Relaxed surfaces of Mg2AlGaCu2 (Cmcm)

Miller indices refer to the conventional cell with roughly a = 5.1 Å, b = 8.7 Å, c = 8.3 Å. A slab's termination, or an adsorbate's site, needn't be the most stable one. Unless it was free, the lattice is the bulk crystal's, which may come from another functional.

A (010) slab (4 Al, 8 Cu, 4 Ga and 8 Mg atoms), relaxed in RPBE:
24
Lattice="5.2052 0 0 0 8.4836 0 0 0 22.0106" pbc="T T F"
Ga 0 2.121 6.834
Mg 2.603 0.464 7.424
Mg 2.603 3.778 7.424
Cu 1.364 6.363 8.217
Cu 3.841 6.363 8.217
Al 0 0.004 8.648
Al 0 4.237 8.648
Cu 1.284 2.121 9.457
Cu 3.921 2.121 9.457
Mg 2.603 4.798 10.299
Mg 2.603 7.928 10.299
Ga 0 6.363 10.425
Ga 2.603 2.121 11.586
Mg 0 0.556 11.712
Mg 0 3.686 11.712
Cu 1.319 6.363 12.554
Cu 3.886 6.363 12.554
Al 2.603 4.246 13.362
Al 2.603 8.479 13.362
Cu 1.239 2.121 13.794
Cu 3.967 2.121 13.794
Mg 0 4.706 14.587
Mg 0 8.02 14.587
Ga 2.603 6.363 15.177

A (010) slab with H added as an adsorbate (4 Al, 8 Cu, 4 Ga, 1 H and 8 Mg atoms), relaxed in RPBE with the first 12 atoms held:
25
Lattice="5.2052 0 0 0 8.4836 0 0 0 22.0106" pbc="T T F"
Ga 0 2.121 5.584
Mg 2.603 0.464 6.174
Mg 2.603 3.778 6.174
Cu 1.364 6.363 6.967
Cu 3.841 6.363 6.967
Al 0 0.004 7.398
Al 0 4.237 7.398
Cu 1.284 2.121 8.207
Cu 3.921 2.121 8.207
Mg 2.603 4.798 9.049
Mg 2.603 7.928 9.049
Ga 0 6.363 9.175
Mg 0 0.553 10.449
Ga 2.603 2.131 10.37
Mg 0 3.707 10.492
Cu 1.317 6.391 11.308
Cu 3.888 6.391 11.308
Al 2.603 4.286 12.148
Al 2.603 8.482 12.095
Cu 1.255 2.149 12.608
Cu 3.95 2.149 12.608
Mg 0 4.798 13.356
Mg 0 8.011 13.365
H 0 1.712 13.668
Ga 2.603 6.416 13.979

A (010) slab with H added as an adsorbate (4 Al, 8 Cu, 4 Ga, 1 H and 8 Mg atoms), relaxed in RPBE with the first 12 atoms held:
25
Lattice="5.2052 0 0 0 8.4836 0 0 0 22.0106" pbc="T T F"
Ga 0 2.121 5.584
Mg 2.603 0.464 6.174
Mg 2.603 3.778 6.174
Cu 1.364 6.363 6.967
Cu 3.841 6.363 6.967
Al 0 0.004 7.398
Al 0 4.237 7.398
Cu 1.284 2.121 8.207
Cu 3.921 2.121 8.207
Mg 2.603 4.798 9.049
Mg 2.603 7.928 9.049
Ga 0 6.363 9.175
Ga 2.603 2.121 10.369
Mg 0 0.531 10.531
Mg 0 3.71 10.532
Cu 1.318 6.362 11.281
Cu 3.887 6.362 11.281
Al 2.603 4.283 12.174
Al 2.603 8.441 12.172
Cu 1.241 2.12 12.576
Cu 3.964 2.12 12.576
Mg 0 4.756 13.416
Mg 0 7.972 13.416
Ga 2.603 6.363 14.021
H 0 6.364 14.559

A (010) slab with H added as an adsorbate (4 Al, 8 Cu, 4 Ga, 1 H and 8 Mg atoms), relaxed in RPBE with the first 12 atoms held:
25
Lattice="5.2052 0 0 0 8.4836 0 0 0 22.0106" pbc="T T F"
Ga 0 2.121 5.584
Mg 2.603 0.464 6.174
Mg 2.603 3.778 6.174
Cu 1.364 6.363 6.967
Cu 3.841 6.363 6.967
Al 0 0.004 7.398
Al 0 4.237 7.398
Cu 1.284 2.121 8.207
Cu 3.921 2.121 8.207
Mg 2.603 4.798 9.049
Mg 2.603 7.928 9.049
Ga 0 6.363 9.175
Ga 2.625 2.127 10.347
Mg 5.195 0.562 10.466
Mg 5.191 3.702 10.48
Cu 1.289 6.367 11.317
Cu 3.871 6.427 11.343
Al 2.599 4.27 12.105
Al 2.566 0.006 12.182
Cu 1.21 2.177 12.481
Cu 3.941 2.147 12.624
Mg 5.196 4.687 13.368
Mg 5.2 7.956 13.38
H 3.622 0.807 13.566
Ga 2.585 6.294 13.954

A (010) slab with CH3 added as an adsorbate (4 Al, 1 C, 8 Cu, 4 Ga, 3 H and 8 Mg atoms), relaxed in RPBE with the first 12 atoms held:
28
Lattice="5.2052 0 0 0 8.4836 0 0 0 22.0106" pbc="T T F"
Ga 0 2.121 5.584
Mg 2.603 0.464 6.174
Mg 2.603 3.778 6.174
Cu 1.364 6.363 6.967
Cu 3.841 6.363 6.967
Al 0 0.004 7.398
Al 0 4.237 7.398
Cu 1.284 2.121 8.207
Cu 3.921 2.121 8.207
Mg 2.603 4.798 9.049
Mg 2.603 7.928 9.049
Ga 0 6.363 9.175
Ga 2.603 2.122 10.308
Mg 0 0.576 10.405
Mg 0 3.667 10.404
Cu 1.295 6.364 11.358
Cu 3.905 6.365 11.352
Al 2.602 0.035 12.076
Al 2.602 4.211 12.072
Cu 1.231 2.123 12.52
Cu 3.974 2.123 12.519
Mg 5.203 4.578 13.221
Mg 5.203 8.151 13.222
Ga 2.608 6.367 13.647
C 2.608 6.342 15.696
H 2.153 5.409 16.053
H 3.634 6.404 16.08
H 2.038 7.199 16.078

A (010) slab with CH3 added as an adsorbate (4 Al, 1 C, 8 Cu, 4 Ga, 3 H and 8 Mg atoms), relaxed in RPBE with the first 12 atoms held:
28
Lattice="5.2052 0 0 0 8.4836 0 0 0 22.0106" pbc="T T F"
Ga 0 2.121 5.584
Mg 2.603 0.464 6.174
Mg 2.603 3.778 6.174
Cu 1.364 6.363 6.967
Cu 3.841 6.363 6.967
Al 0 0.004 7.398
Al 0 4.237 7.398
Cu 1.284 2.121 8.207
Cu 3.921 2.121 8.207
Mg 2.603 4.798 9.049
Mg 2.603 7.928 9.049
Ga 0 6.363 9.175
Ga 2.517 2.142 10.38
Mg 0.017 0.564 10.49
Mg 0.009 3.704 10.517
Cu 1.349 6.415 11.313
Cu 3.923 6.372 11.299
Al 2.598 4.275 12.145
Al 2.699 8.478 12.083
Cu 3.972 2.179 12.456
Cu 1.243 2.067 12.842
Mg 0.003 4.839 13.354
Mg 0.086 8.132 13.426
Ga 2.65 6.39 13.954
C 0.831 1.469 14.858
H 1.737 1.957 15.246
H 0.886 0.455 15.322
H 5.154 1.961 15.292
